Relaxed point defects in TiZrN4Zn2 (Pc)

Each is one defect in a periodic cell, named by the atoms that it adds and removes. Nearby atoms may have rearranged, and its site needn't be the most stable one. Unless it was free, the lattice is the bulk crystal's, which may come from another functional.

One N vacancy (N31Ti8Zn16Zr8, charge +3), loosely relaxed in r2SCAN:
63
Lattice="-5.223 6.3957 -5.477 -5.223 -6.3957 -5.477 -5.2592 6.3957 5.486" pbc="T T T"
N -9.407 -0.721 -9.052
N -9.436 2.299 -8.972
Ti -10.356 0.829 -8.072
N -11.723 2.332 -7.246
N -9.44 0.733 -6.354
Zn -7.501 -2.32 -6.258
Zn -7.49 0.777 -6.325
Zn -12.799 4.087 -6.274
N -9.449 4.086 -6.249
Zn -7.611 3.726 -6.095
Ti -10.392 5.615 -5.507
Zr -10.51 2.405 -5.429
Ti -5.077 5.613 -5.205
N -6.487 7.122 -4.554
N -6.511 -2.391 -4.482
N -6.471 0.793 -4.458
N -11.767 3.997 -4.491
N -6.473 4.082 -4.508
N -11.732 7.184 -4.458
Zn -7.531 -0.769 -3.591
N -9.489 -0.709 -3.594
N -4.226 -0.704 -3.644
Zn -12.735 5.623 -3.606
Zn -7.525 5.637 -3.587
N -9.469 5.687 -3.624
Zn -7.475 2.344 -3.527
N -4.214 2.313 -3.487
N -9.397 2.354 -3.544
Ti -5.134 0.775 -2.755
Ti -10.282 0.911 -2.791
Zr -5.187 -2.357 -2.716
Zr -10.44 4.052 -2.669
Ti -10.373 7.1 -2.723
Zr -5.203 4.02 -2.598
N -11.741 2.353 -1.755
N -6.479 -0.79 -1.708
N -6.547 2.402 -1.731
N -11.708 5.636 -1.735
N -6.475 5.616 -1.697
N -11.772 8.864 -1.717
N -9.556 0.648 -0.924
Zn -7.593 0.729 -0.878
N -4.247 0.713 -0.899
N -9.475 7.109 -0.894
Zn -7.543 7.151 -0.91
Zn -7.536 4.034 -0.817
N -9.459 4.089 -0.762
N -9.508 10.519 -0.777
Zn -2.406 1.097 -0.697
N -4.206 4.074 -0.733
Zr -5.287 2.316 0.049
Ti -10.393 5.623 0.016
Zr -10.385 2.328 0.053
Ti -5.09 5.608 0.056
Zr -10.376 8.772 0.072
N -6.536 4.025 1.052
N -6.48 7.178 1.098
Zn -7.615 5.621 1.533
Zn -2.263 2.364 1.914
N -4.192 2.294 1.953
Zn -7.548 2.369 1.977
Zn -7.555 8.758 1.963
Zr -5.1 3.896 2.746

One N vacancy (N31Ti8Zn16Zr8, charge +1), loosely relaxed in r2SCAN:
63
Lattice="-5.223 6.3957 -5.477 -5.223 -6.3957 -5.477 -5.2592 6.3957 5.486" pbc="T T T"
N -9.424 -0.72 -9.075
N -9.436 2.297 -8.981
Ti -10.356 0.826 -8.101
N -11.722 2.335 -7.228
N -9.459 0.717 -6.355
Zn -7.481 4.176 -6.357
Zn -7.521 -2.365 -6.261
Zn -7.507 0.798 -6.338
Zn -12.781 4.046 -6.284
N -9.434 4.094 -6.262
Ti -10.375 5.612 -5.512
Zr -5.206 -4.074 -5.428
Zr -10.433 2.4 -5.423
Zr -5.202 2.398 -5.421
Ti -5.1 5.616 -5.27
N -6.536 -2.403 -4.473
N -11.766 3.997 -4.493
N -6.503 4.064 -4.505
N -6.486 7.132 -4.52
N -11.731 7.194 -4.459
N -6.485 0.794 -4.448
Zn -7.536 -0.769 -3.606
N -9.49 -0.707 -3.593
N -4.208 -0.706 -3.647
Zn -12.743 5.632 -3.613
Zn -7.532 5.635 -3.573
N -9.475 5.685 -3.617
N -9.416 2.344 -3.518
N -4.222 2.321 -3.502
Zn -7.49 2.395 -3.543
Ti -5.128 0.769 -2.761
Ti -10.327 0.874 -2.764
Zr -5.2 -2.361 -2.723
Zr -10.455 4.053 -2.673
Ti -10.38 7.123 -2.726
Zr -5.216 4.028 -2.615
N -11.761 2.344 -1.752
N -6.481 -0.792 -1.713
N -6.537 2.409 -1.72
N -11.731 5.628 -1.726
N -6.501 5.61 -1.698
N -11.785 8.851 -1.723
Zn -2.243 0.616 -0.965
N -9.531 0.675 -0.91
N -4.215 0.703 -0.902
Zn -7.568 0.763 -0.88
N -9.485 7.121 -0.888
N -9.475 4.076 -0.765
Zn -7.54 7.142 -0.821
N -9.491 10.505 -0.772
Zn -7.546 4.052 -0.743
N -4.229 4.087 -0.74
Ti -10.355 5.628 0.014
Zr -5.21 2.306 0.054
Ti -5.175 5.606 0.074
N -6.528 4.049 1.044
N -6.491 7.17 1.056
Zn -2.276 2.32 1.917
Zn -7.556 8.754 1.939
N -4.203 2.296 1.972
Zn -7.543 2.393 1.955
Zn -7.503 5.632 2.023
Zr -5.138 3.937 2.763

One N vacancy (N31Ti8Zn16Zr8, charge -1), loosely relaxed in r2SCAN:
63
Lattice="-5.223 6.3957 -5.477 -5.223 -6.3957 -5.477 -5.2592 6.3957 5.486" pbc="T T T"
N -9.438 -0.7 -9.113
Ti -10.415 0.7 -8.114
N -11.734 2.373 -7.204
N -9.445 0.742 -6.375
Zn -7.504 0.776 -6.361
Zn -7.489 -2.368 -6.255
Zn -12.76 4.033 -6.25
Zn -7.503 4.034 -6.298
N -9.428 4.064 -6.244
Zr -10.442 2.341 -5.406
Zr -5.181 2.357 -5.427
Ti -10.328 5.62 -5.442
N -6.486 -2.392 -4.472
N -6.479 0.79 -4.459
N -11.762 4.009 -4.458
N -6.518 3.987 -4.481
N -11.7 7.176 -4.458
N -6.468 7.151 -4.508
Zn -7.505 -0.78 -3.608
N -9.44 -0.71 -3.627
N -4.215 -0.719 -3.639
Zn -12.755 5.633 -3.583
Zn -7.519 5.62 -3.635
N -9.459 5.678 -3.636
N -9.444 2.312 -3.488
N -4.195 2.31 -3.512
Zn -7.522 2.361 -3.543
Zr -5.209 -2.348 -2.654
Ti -10.372 0.773 -2.688
Ti -5.13 0.766 -2.732
Zr -10.44 4.028 -2.653
Zr -5.189 4.032 -2.684
Ti -10.403 7.199 -2.746
N -6.5 5.638 -1.765
N -11.782 8.785 -1.785
N -6.489 -0.808 -1.738
N -11.751 2.39 -1.704
N -6.516 2.388 -1.744
N -11.739 5.607 -1.72
N -9.449 0.707 -0.865
N -4.227 0.715 -0.891
Zn -2.281 0.774 -0.867
N -9.483 7.118 -0.896
Zn -7.513 0.767 -0.839
Zn -7.525 4.024 -0.796
N -9.444 4.092 -0.75
N -4.193 4.078 -0.772
Zn -7.541 7.162 -0.84
N -9.464 10.464 -0.774
Ti -10.384 5.623 0.024
Zr -10.404 2.353 0.074
Zr -5.229 2.364 0.067
Ti -5.118 5.569 0.068
Ti -10.392 12.029 0.052
N -6.454 4.082 0.946
N -6.506 7.189 1.033
Zn -2.255 2.336 1.931
Zn -7.536 5.622 1.872
Zn -7.882 2.347 1.973
N -4.206 2.307 1.967
Zn -7.527 8.759 1.962
Zr -5.246 4.023 2.811
N -6.514 5.62 3.724

One N vacancy (N31Ti8Zn16Zr8, charge +2, atomic moments summing to 0.5 μB), loosely relaxed in r2SCAN:
63
Lattice="-5.223 6.3957 -5.477 -5.223 -6.3957 -5.477 -5.2592 6.3957 5.486" pbc="T T T"
N -9.419 -0.719 -9.063
N -9.436 2.302 -8.978
Ti -10.36 0.824 -8.088
N -11.728 2.335 -7.242
N -9.447 0.725 -6.359
Zn -7.505 -2.347 -6.255
Zn -7.497 0.786 -6.33
Zn -12.789 4.069 -6.276
N -9.44 4.091 -6.251
Zn -7.544 3.908 -6.203
Ti -10.387 5.612 -5.507
Zr -10.471 2.398 -5.431
Ti -5.09 5.615 -5.247
N -6.516 -2.395 -4.475
N -6.479 0.792 -4.454
N -11.762 4 -4.492
N -6.487 4.066 -4.496
N -6.49 7.131 -4.536
N -11.73 7.19 -4.461
Zn -7.534 -0.769 -3.597
N -9.491 -0.708 -3.597
N -4.223 -0.706 -3.642
Zn -12.741 5.629 -3.604
Zn -7.529 5.636 -3.577
N -9.472 5.685 -3.625
N -9.415 2.345 -3.531
N -4.216 2.315 -3.494
Zn -7.489 2.368 -3.542
Ti -5.137 0.775 -2.752
Ti -10.313 0.886 -2.768
Zr -5.195 -2.36 -2.707
Zr -10.448 4.054 -2.667
Ti -10.378 7.113 -2.726
Zr -5.207 4.023 -2.609
N -11.753 2.352 -1.753
N -6.486 -0.789 -1.71
N -6.545 2.404 -1.732
N -11.721 5.63 -1.728
N -6.484 5.616 -1.703
N -11.779 8.847 -1.72
N -9.539 0.662 -0.913
N -4.233 0.706 -0.902
Zn -7.579 0.753 -0.881
N -9.476 7.112 -0.893
Zn -7.535 7.149 -0.862
Zn -2.326 0.89 -0.805
Zn -7.535 4.044 -0.784
N -9.462 4.083 -0.763
N -9.498 10.508 -0.769
N -4.212 4.082 -0.738
Zr -5.246 2.318 0.045
Ti -10.373 5.624 0.016
Zr -10.413 2.331 0.056
Ti -5.12 5.604 0.06
Zr -10.407 8.77 0.07
N -6.53 4.034 1.039
N -6.488 7.181 1.065
Zn -7.563 5.626 1.74
Zn -2.276 2.351 1.909
Zn -7.554 8.763 1.948
N -4.207 2.3 1.962
Zn -7.546 2.373 1.963
Zr -5.129 3.928 2.766

One Zn vacancy (N32Ti8Zn15Zr8, charge -2), loosely relaxed in r2SCAN:
63
Lattice="-5.223 6.3957 -5.477 -5.223 -6.3957 -5.477 -5.2592 6.3957 5.486" pbc="T T T"
N -9.443 -0.726 -9.13
Ti -10.318 0.822 -8.213
N -11.757 2.382 -7.193
N -9.454 0.732 -6.371
Zn -7.516 0.844 -6.416
Zn -7.501 -2.368 -6.255
Zn -7.513 3.977 -6.284
Zn -12.733 4.056 -6.258
N -9.436 4.052 -6.241
Ti -10.314 5.659 -5.453
Zr -5.172 -4.042 -5.391
Zr -10.43 2.342 -5.41
N -6.539 -2.4 -4.453
N -6.457 0.786 -4.45
N -6.518 4.003 -4.475
N -11.617 7.084 -4.495
N -6.502 7.185 -4.466
N -11.79 3.99 -4.443
Zn -7.502 -0.776 -3.59
N -9.447 -0.721 -3.61
N -4.213 -0.707 -3.624
Zn -7.516 5.641 -3.596
Zn -12.766 5.657 -3.597
N -9.458 5.68 -3.612
N -4.253 -4.09 -3.509
N -9.442 2.305 -3.489
N -4.214 2.315 -3.474
Zn -7.51 2.354 -3.536
Ti -10.477 7.206 -2.791
Zr -5.157 -2.392 -2.692
Ti -10.367 0.742 -2.747
Ti -5.128 0.746 -2.733
Zr -10.457 4.021 -2.694
Zr -5.225 4.062 -2.691
N -6.478 -0.776 -1.723
N -11.781 2.408 -1.708
N -6.574 2.395 -1.714
N -11.736 5.622 -1.698
N -6.499 5.602 -1.725
N -11.688 8.784 -1.687
N -9.475 0.706 -0.883
N -4.226 0.731 -0.883
Zn -2.281 0.786 -0.856
N -9.451 7.095 -0.859
Zn -7.534 0.755 -0.819
Zn -7.555 4.048 -0.776
N -9.476 4.093 -0.767
N -4.201 4.067 -0.78
Zn -7.506 7.138 -0.848
N -9.446 10.485 -0.779
Ti -10.391 5.645 -0.018
Ti -10.371 12.004 0.001
Zr -5.321 2.38 0.065
Ti -5.103 5.543 0.054
Zr -10.388 8.746 0.063
N -6.427 4.134 0.923
N -6.503 7.196 1.069
Zn -7.535 5.609 1.869
N -4.253 2.304 1.961
Zn -2.316 2.363 1.954
Zn -7.544 8.768 1.976
Zr -5.352 3.957 2.805
N -6.519 5.61 3.767

One Zr vacancy (N32Ti8Zn16Zr7, charge -4), loosely relaxed in r2SCAN:
63
Lattice="-5.223 6.3957 -5.477 -5.223 -6.3957 -5.477 -5.2592 6.3957 5.486" pbc="T T T"
N -9.425 -0.706 -9.119
N -9.363 2.288 -8.859
Ti -10.378 0.864 -8.329
N -11.755 2.391 -7.272
N -9.446 0.711 -6.324
Zn -7.505 0.77 -6.32
Zn -12.76 4.043 -6.326
N -9.435 4.077 -6.271
Zn -7.501 4.075 -6.251
Zn -7.45 -2.503 -6.21
Ti -10.353 5.566 -5.515
Zr -10.441 2.351 -5.423
Zr -5.211 2.371 -5.429
N -11.76 4.016 -4.523
N -6.591 -2.249 -4.427
N -6.502 0.822 -4.402
N -6.559 3.972 -4.43
N -6.503 7.062 -4.41
N -11.717 7.197 -4.419
N -9.511 -0.694 -3.617
Zn -7.564 -0.721 -3.555
N -4.207 -0.709 -3.625
Zn -12.735 5.603 -3.592
Zn -7.554 5.576 -3.558
N -9.492 5.655 -3.62
N -9.454 2.314 -3.506
N -4.235 2.32 -3.5
Zn -7.526 2.376 -3.486
Zr -5.193 -2.45 -2.837
Ti -5.132 0.738 -2.754
Zr -5.207 4.079 -2.679
Ti -10.331 7.121 -2.741
Ti -10.393 0.824 -2.565
Zr -10.457 3.915 -2.56
N -11.828 2.378 -1.867
N -6.455 -0.753 -1.684
N -6.539 2.396 -1.68
N -11.737 5.611 -1.702
N -6.494 5.563 -1.682
N -11.793 8.822 -1.689
N -9.413 0.633 -0.961
N -4.193 0.711 -0.88
N -9.493 7.15 -0.904
Zn -7.547 7.152 -0.924
Zn -7.513 0.804 -0.786
Zn -2.199 0.904 -0.778
N -4.192 4.079 -0.764
N -9.41 4.238 -0.809
Zn -7.532 3.992 -0.724
N -9.468 10.474 -0.749
Ti -10.41 5.538 -0.026
Ti -5.133 5.666 0.009
Ti -10.382 12.17 0.014
Zr -5.174 2.35 0.052
N -6.545 7.175 0.92
N -6.543 3.991 1.056
Zn -2.208 2.368 1.765
Zn -7.515 5.657 1.887
Zn -7.57 8.755 1.85
N -4.179 2.317 1.965
Zn -7.514 2.371 1.963
Zr -5.184 4.038 2.809
N -6.503 5.657 3.78

One Zr vacancy (N32Ti8Zn16Zr7, charge -5, atomic moments summing to 0.9 μB), loosely relaxed in r2SCAN:
63
Lattice="-5.223 6.3957 -5.477 -5.223 -6.3957 -5.477 -5.2592 6.3957 5.486" pbc="T T T"
N -9.392 -0.764 -9.096
N -9.352 2.314 -8.857
Ti -10.382 0.862 -8.345
N -11.755 2.407 -7.274
N -9.43 0.7 -6.296
Zn -7.494 0.769 -6.307
Zn -12.753 4.039 -6.319
N -9.423 4.077 -6.263
Zn -7.49 4.079 -6.263
Zn -7.446 -2.509 -6.221
Ti -10.361 5.564 -5.531
Zr -10.439 2.342 -5.439
Zr -5.184 2.386 -5.422
Ti -5.152 5.827 -5.37
N -11.752 4.012 -4.514
N -6.587 -2.25 -4.435
N -6.51 0.826 -4.393
N -6.545 3.98 -4.44
N -6.553 7.067 -4.436
N -11.718 7.194 -4.411
N -9.501 -0.696 -3.62
Zn -7.559 -0.723 -3.551
N -4.215 -0.71 -3.638
Zn -12.721 5.597 -3.575
Zn -7.562 5.563 -3.565
N -9.499 5.653 -3.628
N -9.462 2.318 -3.502
N -4.226 2.304 -3.49
Zn -7.53 2.379 -3.488
Zr -5.195 -2.451 -2.826
Ti -5.139 0.746 -2.757
Zr -5.188 4.089 -2.656
Ti -10.321 7.139 -2.744
Zr -10.456 3.932 -2.573
Ti -10.406 0.833 -2.507
N -11.822 2.368 -1.875
N -6.472 -0.753 -1.677
N -6.543 2.384 -1.684
N -11.744 5.604 -1.69
N -6.505 5.556 -1.71
N -11.779 8.813 -1.685
N -9.419 0.657 -0.951
Zn -7.542 7.152 -0.956
N -4.207 0.713 -0.883
N -9.49 7.149 -0.911
Zn -7.522 0.801 -0.778
Zn -2.222 0.885 -0.803
N -4.185 4.066 -0.754
N -9.411 4.239 -0.81
N -9.449 10.428 -0.765
Zn -7.53 3.989 -0.743
Ti -10.414 5.54 -0.029
Ti -5.124 5.675 0.045
Zr -5.184 2.366 0.059
N -6.55 7.17 0.88
N -6.538 3.986 1.037
Zn -2.211 2.368 1.762
Zn -7.562 8.748 1.839
Zn -7.522 5.652 1.851
N -4.188 2.317 1.967
Zn -7.507 2.372 1.967
Zr -5.184 4.082 2.846
N -6.532 5.656 3.72

One Ti vacancy (N32Ti7Zn16Zr8, charge -4), loosely relaxed in r2SCAN:
63
Lattice="-5.223 6.3957 -5.477 -5.223 -6.3957 -5.477 -5.2592 6.3957 5.486" pbc="T T T"
N -9.465 -0.714 -9.114
Ti -10.376 0.769 -8.255
N -11.741 2.376 -7.185
N -9.423 0.727 -6.358
Zn -7.444 0.67 -6.272
Zn -12.759 4.041 -6.323
Zn -7.499 4.01 -6.264
Zn -7.453 -2.235 -6.224
N -9.432 4.089 -6.239
Zr -5.206 -3.947 -5.45
Zr -5.188 2.232 -5.39
Zr -10.441 2.43 -5.424
Ti -10.35 5.64 -5.415
N -11.781 7.174 -4.582
N -11.775 3.989 -4.526
N -6.536 4.018 -4.46
N -6.605 -2.51 -4.405
N -6.559 0.896 -4.38
N -6.489 7.14 -4.413
Zn -7.461 -0.774 -3.718
Zn -12.775 5.621 -3.672
N -9.442 -0.716 -3.624
Zn -7.531 5.607 -3.569
N -9.474 5.684 -3.621
N -4.206 -4.093 -3.508
N -9.474 2.306 -3.519
N -4.194 2.318 -3.511
Zn -7.551 2.417 -3.503
N -4.125 -0.687 -3.377
Zr -5.191 -2.316 -2.755
Ti -10.351 0.788 -2.765
Ti -5.145 0.68 -2.748
Zr -5.209 3.987 -2.692
Zr -10.442 4.094 -2.564
Ti -10.379 7.166 -2.557
N -11.82 5.639 -1.896
N -6.495 -0.764 -1.767
N -11.809 2.404 -1.713
N -6.521 2.456 -1.72
N -6.463 5.624 -1.674
N -11.769 8.749 -1.73
N -9.378 7.279 -1.028
N -9.493 0.695 -0.901
Zn -7.551 0.81 -0.931
N -9.365 3.84 -0.885
N -4.228 0.717 -0.823
Zn -2.283 0.773 -0.836
N -4.196 4.095 -0.78
Zn -7.497 7.153 -0.786
Zn -7.515 4.08 -0.728
N -9.468 10.472 -0.746
Ti -5.082 5.648 -0.037
Ti -10.384 12.018 -0.008
Zr -5.236 2.333 0.083
N -6.55 3.993 1.06
N -6.489 7.175 1.057
Zn -7.535 2.309 1.944
N -4.249 2.346 1.948
Zn -7.501 5.614 1.909
Zn -2.325 2.336 1.988
Zn -7.528 8.792 1.957
Zr -5.189 4 2.799
N -6.502 5.6 3.804

One interstitial N atom (N33Ti8Zn16Zr8, charge +1, atomic moments summing to 1.5 μB), loosely relaxed in r2SCAN:
65
Lattice="-5.223 6.3957 -5.477 -5.223 -6.3957 -5.477 -5.2592 6.3957 5.486" pbc="T T T"
N -9.466 -0.712 -9.113
N -9.524 2.331 -8.938
Ti -10.377 0.742 -8.197
N -11.81 2.414 -7.18
N -9.474 0.698 -6.367
Zn -7.528 0.768 -6.364
Zn -7.533 -2.408 -6.264
Zn -7.518 4.045 -6.275
N -9.444 4.055 -6.251
Zn -12.769 4.081 -6.212
Ti -10.287 5.562 -5.462
Zr -5.223 -4.081 -5.398
Zr -10.46 2.334 -5.413
Zr -5.212 2.336 -5.403
N -6.552 -2.371 -4.474
N -6.522 4.018 -4.503
N -6.498 0.798 -4.444
N -11.758 3.972 -4.439
N -6.507 7.187 -4.441
N -11.674 6.84 -4.281
Zn -7.549 -0.755 -3.646
N -9.482 -0.718 -3.629
N -4.255 -0.726 -3.612
Zn -7.542 2.405 -3.609
N -9.448 5.64 -3.598
Zn -7.516 5.636 -3.585
N -9.461 2.284 -3.502
N -4.215 2.304 -3.514
N -9.498 8.675 -3.514
Zn -12.848 5.359 -3.405
Zr -5.308 -2.372 -2.666
Ti -10.42 0.748 -2.729
Ti -5.137 0.756 -2.733
Zr -10.417 3.982 -2.663
Zr -5.238 4.017 -2.696
Ti -10.275 7.113 -2.604
N -6.54 2.445 -1.794
N -11.776 8.756 -1.759
N -6.509 -0.747 -1.677
N -11.793 2.381 -1.717
N -11.723 5.589 -1.669
N -6.496 5.629 -1.721
Zn -7.675 0.833 -1.237
N -9.562 0.694 -0.919
N -4.262 0.714 -0.871
Zn -2.312 0.759 -0.845
Zn -7.544 4.065 -0.798
N -4.243 4.065 -0.768
N -9.472 7.081 -0.843
Zn -7.535 7.174 -0.842
N -9.473 10.475 -0.76
N -9.469 4.059 -0.722
Zr -5.209 2.405 0.027
Ti -10.419 5.548 0.05
Ti -5.18 5.621 0.024
Ti -10.408 11.975 0.003
N -7.171 1.35 0.693
N -6.534 4.078 1.002
N -6.514 7.169 1.021
Zn -7.571 5.654 1.904
Zn -2.341 2.343 1.971
Zn -7.551 8.726 1.96
Zn -7.7 2.73 2.1
Zr -5.201 4.016 2.792
N -6.531 5.595 3.76

One interstitial N atom (N33Ti8Zn16Zr8, charge +3), loosely relaxed in r2SCAN:
65
Lattice="-5.223 6.3957 -5.477 -5.223 -6.3957 -5.477 -5.2592 6.3957 5.486" pbc="T T T"
N -9.593 -0.612 -9.143
N -9.463 2.298 -8.919
Ti -10.56 0.937 -8.021
N -11.738 2.371 -7.208
N -9.467 0.746 -6.381
Zn -7.517 0.76 -6.381
Zn -7.553 3.889 -6.366
Zn -7.491 -2.343 -6.3
Zn -12.793 4.1 -6.258
N -9.425 4.132 -6.262
Ti -5.529 5.444 -5.486
Ti -10.307 5.702 -5.459
Zr -10.37 2.479 -5.413
Zr -5.272 -4.024 -5.32
N -14.008 6.128 -4.595
N -6.499 -2.386 -4.488
N -6.466 0.806 -4.478
N -11.711 3.951 -4.491
N -6.557 4.071 -4.528
N -11.556 7.229 -4.456
N -6.593 7.227 -4.493
N -4.22 -0.681 -3.652
N -9.48 -0.669 -3.644
Zn -7.531 -0.721 -3.614
Zn -7.529 2.319 -3.585
Zn -12.412 5.585 -3.587
N -9.456 5.679 -3.626
N -9.445 2.259 -3.504
N -4.205 2.356 -3.516
Zn -7.544 5.711 -3.542
Ti -10.616 0.79 -2.941
Ti -5.096 0.806 -2.761
Zr -5.188 -2.291 -2.686
Ti -10.32 7.191 -2.742
Zr -10.318 3.981 -2.63
Zr -5.262 4.004 -2.646
N -11.673 2.331 -1.757
N -6.518 2.449 -1.777
N -6.491 -0.773 -1.735
N -11.706 5.584 -1.706
N -6.479 5.646 -1.706
N -11.758 8.772 -1.749
Zn -7.41 0.834 -0.975
N -4.234 0.752 -0.929
Zn -2.324 0.851 -0.858
N -9.459 7.105 -0.884
Zn -7.528 4.057 -0.761
N -4.19 4.115 -0.815
Zn -7.541 7.173 -0.804
N -9.449 4.055 -0.719
N -9.525 10.529 -0.742
N -9.134 0.557 -0.077
Ti -10.38 5.616 0
Ti -5.091 5.625 -0.022
Zr -10.413 8.728 0.029
Zr -5.17 2.389 0.09
N -6.522 4.016 1.006
N -6.528 7.185 1.036
Zn -7.551 2.381 1.949
Zn -2.311 2.431 1.92
Zn -7.569 5.55 1.86
N -4.201 2.355 1.987
Zn -7.556 8.872 1.956
Zr -5.16 4.061 2.78
N -6.502 5.667 3.764

One interstitial N atom (N33Ti8Zn16Zr8, charge -1), loosely relaxed in r2SCAN:
65
Lattice="-5.223 6.3957 -5.477 -5.223 -6.3957 -5.477 -5.2592 6.3957 5.486" pbc="T T T"
N -9.309 -0.802 -9.06
Ti -10.176 0.712 -8.19
N -11.706 2.385 -7.244
Zn -7.465 -2.35 -6.3
N -9.398 0.686 -6.318
Zn -7.46 0.776 -6.3
Zn -12.715 4.042 -6.293
N -9.397 4.086 -6.246
Zn -7.463 4.093 -6.206
Ti -10.335 5.576 -5.457
Zr -5.289 -4.121 -5.378
Zr -10.399 2.332 -5.412
N -6.453 -2.261 -4.496
N -11.69 4.029 -4.517
N -6.463 0.796 -4.439
N -6.472 3.963 -4.426
N -11.701 7.188 -4.441
N -6.167 6.859 -4.314
N -9.455 -0.718 -3.607
Zn -7.51 -0.726 -3.579
N -4.174 -0.715 -3.628
Zn -12.647 5.617 -3.577
N -9.408 5.691 -3.632
N -4.162 -4.077 -3.5
N -9.396 2.303 -3.526
Zn -7.48 2.346 -3.521
N -4.165 2.289 -3.505
Zn -7.489 5.482 -3.481
N -9.522 8.739 -3.441
Zr -5.15 -2.37 -2.694
Ti -5.115 0.739 -2.737
Ti -10.331 0.759 -2.704
Zr -10.377 3.975 -2.661
Ti -10.323 7.137 -2.684
Zr -5.162 3.953 -2.65
N -11.723 2.455 -1.851
N -6.469 -0.796 -1.731
N -6.509 2.402 -1.708
N -11.67 5.629 -1.713
N -6.433 5.567 -1.658
N -11.785 8.813 -1.676
Zn -2.389 0.832 -1.154
N -9.417 0.716 -0.913
N -4.301 0.695 -0.936
Zn -7.48 0.773 -0.853
N -9.433 7.098 -0.887
Zn -7.484 7.161 -0.904
Zn -7.523 3.992 -0.751
N -9.41 10.423 -0.777
N -4.169 4.048 -0.731
N -9.446 4.05 -0.746
Ti -10.367 5.553 0.029
Ti -5.122 5.577 0.005
Zr -5.189 2.317 0.11
Zr -10.425 8.736 0.066
Ti -10.224 12.013 0.082
N -1.883 1.384 0.663
N -6.524 4.004 1.02
N -6.475 7.198 0.998
Zn -7.498 5.642 1.836
Zn -7.506 8.805 1.852
Zn -7.502 2.365 1.987
Zn -2.408 2.631 2.065
Zr -5.246 4.045 2.839
N -6.489 5.662 3.78

One interstitial N atom (N33Ti8Zn16Zr8, charge -3), loosely relaxed in r2SCAN:
65
Lattice="-5.223 6.3957 -5.477 -5.223 -6.3957 -5.477 -5.2592 6.3957 5.486" pbc="T T T"
N -9.453 -0.694 -9.137
N -9.547 2.325 -8.791
Ti -10.422 0.759 -8.167
N -11.827 2.375 -7.165
N -9.465 0.731 -6.376
Zn -7.524 0.739 -6.406
Zn -7.534 4.032 -6.322
Zn -7.499 -2.471 -6.205
Zn -12.758 4.022 -6.237
N -9.448 4.061 -6.237
Zr -10.416 2.361 -5.433
Zr -5.202 2.353 -5.448
Ti -10.281 5.673 -5.354
N -6.499 0.794 -4.581
N -6.493 -2.407 -4.46
N -11.758 3.997 -4.464
N -6.504 3.992 -4.524
N -6.431 7.197 -4.462
N -11.486 6.913 -4.317
N -9.386 -0.684 -3.616
Zn -7.459 -0.716 -3.622
N -4.233 -0.732 -3.648
N -4.105 2.337 -3.586
Zn -7.519 2.363 -3.633
Zn -12.787 5.566 -3.568
N -9.339 5.631 -3.603
Zn -7.432 5.584 -3.598
N -9.433 2.32 -3.488
Zn -12.882 8.665 -3.415
Ti -10.264 7.175 -2.787
Zr -5.267 -2.286 -2.655
Ti -10.413 0.825 -2.731
Zr -5.138 3.999 -2.668
Ti -5.016 0.888 -2.628
Zr -10.501 4.038 -2.637
N -6.284 2.266 -2.043
N -11.777 8.792 -1.797
N -6.537 -0.777 -1.708
N -11.681 2.37 -1.705
N -11.796 5.561 -1.717
N -6.499 5.57 -1.735
N -9.575 0.572 -0.979
Zn -7.631 0.686 -0.993
N -9.466 7.117 -0.876
N -4.214 0.771 -0.85
Zn -2.239 0.836 -0.787
N -4.223 4.016 -0.759
N -9.528 4.219 -0.813
Zn -7.518 7.155 -0.808
N -9.463 10.474 -0.773
Zn -7.614 4.223 -0.665
Ti -10.427 5.669 0.047
Ti -10.441 11.977 0.022
N -7.799 2.336 0.095
Zr -10.041 2.354 0.099
Zr -5.644 2.362 0.085
Ti -5.05 5.542 0.084
N -6.353 4.324 1.009
N -6.497 7.214 1.049
N -4.244 2.333 1.912
Zn -2.281 2.365 1.895
Zn -7.559 5.697 1.949
Zn -7.471 8.781 1.938
Zr -5.176 4.069 2.772
N -6.569 5.589 3.77

One interstitial N atom (N33Ti8Zn16Zr8, charge +2, atomic moments summing to 0.8 μB), loosely relaxed in r2SCAN:
65
Lattice="-5.223 6.3957 -5.477 -5.223 -6.3957 -5.477 -5.2592 6.3957 5.486" pbc="T T T"
N -9.47 -0.712 -9.117
N -9.515 2.324 -8.95
Ti -10.39 0.757 -8.219
N -11.805 2.409 -7.194
N -9.474 0.711 -6.369
Zn -7.527 0.77 -6.353
Zn -7.505 -2.397 -6.275
Zn -7.508 4.046 -6.266
N -9.435 4.053 -6.264
Zn -12.777 4.071 -6.223
Ti -10.286 5.536 -5.478
Zr -5.223 -4.069 -5.414
Zr -10.461 2.345 -5.412
Zr -5.206 2.348 -5.385
N -6.542 -2.361 -4.486
N -6.54 4.006 -4.491
N -6.489 0.789 -4.435
N -11.76 3.987 -4.447
N -6.502 7.184 -4.444
N -11.696 6.889 -4.302
Zn -7.554 -0.758 -3.653
N -9.487 -0.716 -3.634
N -4.247 -0.727 -3.617
Zn -7.541 2.394 -3.597
Zn -7.539 5.644 -3.585
N -9.471 5.664 -3.61
N -9.46 2.289 -3.505
N -4.218 2.311 -3.494
N -9.506 8.662 -3.523
Zn -12.893 5.252 -3.354
Zr -5.316 -2.378 -2.678
Ti -10.416 0.754 -2.729
Ti -5.131 0.767 -2.723
Zr -10.389 4 -2.665
Zr -5.271 4.049 -2.715
Ti -10.281 7.121 -2.552
N -11.757 8.74 -1.753
N -6.501 -0.763 -1.67
N -11.789 2.379 -1.724
N -6.527 2.42 -1.744
N -11.728 5.614 -1.715
N -6.503 5.621 -1.717
Zn -7.673 0.808 -1.275
N -9.553 0.696 -0.919
Zn -7.532 7.174 -0.854
N -4.274 0.714 -0.85
Zn -2.318 0.756 -0.846
Zn -7.545 4.05 -0.782
N -4.208 4.108 -0.796
N -9.465 7.089 -0.83
N -9.478 10.478 -0.755
N -9.47 4.066 -0.726
Zr -5.117 2.487 -0.005
Ti -5.173 5.672 0.016
Ti -10.411 11.991 -0.011
Ti -10.407 5.551 0.085
N -7.272 1.264 0.738
N -6.532 4.011 1.003
N -6.503 7.155 1.009
Zn -7.562 5.642 1.899
Zn -2.348 2.328 1.963
Zn -7.552 8.708 1.962
Zn -7.708 2.761 2.149
Zr -5.191 4.011 2.793
N -6.532 5.593 3.756
